Relaxed crystal structures

Li2MnP4O12 (Pnma), relaxed in r2SCAN+U:
{"group": "Pnma", "cell": {"a": 9.438, "b": 9.31, "c": 10.092}, "sites": [["Li", "8d", 0.0057, 0.1013, 0.1741], ["Mn", "4c", 0.0121, 0.25, 0.8044], ["P", "4c", 0.2273, 0.25, 0.5153], ["P", "4c", 0.3057, 0.25, 0.1059], ["P", "8d", 0.2081, 0.5367, 0.3877], ["O", "4c", 0.1447, 0.25, 0.6394], ["O", "4c", 0.1496, 0.25, 0.1254], ["O", "4c", 0.3856, 0.25, 0.5199], ["O", "4c", 0.4013, 0.25, 0.2228], ["O", "8d", 0.1166, 0.5708, 0.2711], ["O", "8d", 0.135, 0.0587, 0.8781], ["O", "8d", 0.1476, 0.6162, 0.5161], ["O", "8d", 0.1722, 0.1241, 0.4216]]}

Mg2P2O7 (C2/m), no spin, relaxed in r2SCAN+U:
{"group": "C2/m", "cell": {"a": 6.462, "b": 8.288, "c": 4.507, "beta": 103.67}, "sites": [["Mg", "4g", 0, 0.3121, 0], ["P", "4i", 0.2198, 0, 0.4065], ["O", "2c", 0, 0, 0.5], ["O", "4i", 0.3811, 0, 0.7131], ["O", "8j", 0.2264, 0.1524, 0.2203]]}

LiMnP3O9 (P212121), relaxed in r2SCAN+U:
{"group": "P2_12_12_1", "cell": {"a": 8.453, "b": 8.672, "c": 8.764}, "sites": [["Li", "4a", 0.1525, 0.1375, 0.3844], ["Mn", "4a", 0.1278, 0.857, 0.1624], ["P", "4a", 0.0273, 0.3222, 0.6816], ["P", "4a", 0.1905, 0.4769, 0.1891], ["P", "4a", 0.1996, 0.8069, 0.563], ["O", "4a", 0.0392, 0.7727, 0.6556], ["O", "4a", 0.0908, 0.6076, 0.1347], ["O", "4a", 0.1052, 0.8775, 0.9163], ["O", "4a", 0.1281, 0.1957, 0.619], ["O", "4a", 0.1286, 0.3813, 0.3182], ["O", "4a", 0.1374, 0.463, 0.7342], ["O", "4a", 0.1569, 0.8615, 0.4078], ["O", "4a", 0.1919, 0.0972, 0.1581], ["O", "4a", 0.2304, 0.3645, 0.0484]]}

LiMnPO4 (Cmcm), relaxed in r2SCAN:
{"group": "Cmcm", "cell": {"a": 5.578, "b": 8.358, "c": 6.24}, "sites": [["Mn", "4a", 0, 0, 0], ["Li", "4c", 0, 0.6656, 0.25], ["P", "4c", 0, 0.3537, 0.25], ["O", "8f", 0, 0.2513, 0.0476], ["O", "8g", 0.2221, 0.4682, 0.25]]}

LiMnP3O9 (P212121), relaxed in r2SCAN:
{"group": "P2_12_12_1", "cell": {"a": 8.445, "b": 8.66, "c": 8.751}, "sites": [["Li", "4a", 0.1523, 0.1377, 0.3842], ["Mn", "4a", 0.1279, 0.8572, 0.1621], ["P", "4a", 0.0275, 0.3221, 0.6818], ["P", "4a", 0.1901, 0.4771, 0.189], ["P", "4a", 0.1997, 0.8069, 0.5624], ["O", "4a", 0.0392, 0.7726, 0.6552], ["O", "4a", 0.0908, 0.6083, 0.1345], ["O", "4a", 0.1051, 0.8771, 0.9165], ["O", "4a", 0.1287, 0.1954, 0.6194], ["O", "4a", 0.1278, 0.3813, 0.3183], ["O", "4a", 0.1375, 0.4632, 0.7344], ["O", "4a", 0.1569, 0.8613, 0.4068], ["O", "4a", 0.1919, 0.0966, 0.1576], ["O", "4a", 0.23, 0.3646, 0.0481]]}

LiMnPO4 (Imma), relaxed in r2SCAN+U:
{"group": "Imma", "cell": {"a": 5.71, "b": 5.901, "c": 7.993}, "sites": [["Mn", "4a", 0, 0, 0], ["Li", "4d", 0.25, 0.25, 0.75], ["P", "4e", 0, 0.25, 0.376], ["O", "8h", 0, 0.0335, 0.2675], ["O", "8i", 0.2787, 0.25, 0.0081]]}

LiMnPO4 (I212121), relaxed in r2SCAN+U:
{"group": "I2_12_12_1", "cell": {"a": 6.409, "b": 6.909, "c": 7.196}, "sites": [["Li", "4c", 0, 0.25, 0.0772], ["Mn", "4b", 0.25, 0.8357, 0], ["P", "4a", 0.638, 0, 0.25], ["O", "8d", 0.0019, 0.496, 0.9276], ["O", "8d", 0.2263, 0.3156, 0.2526]]}
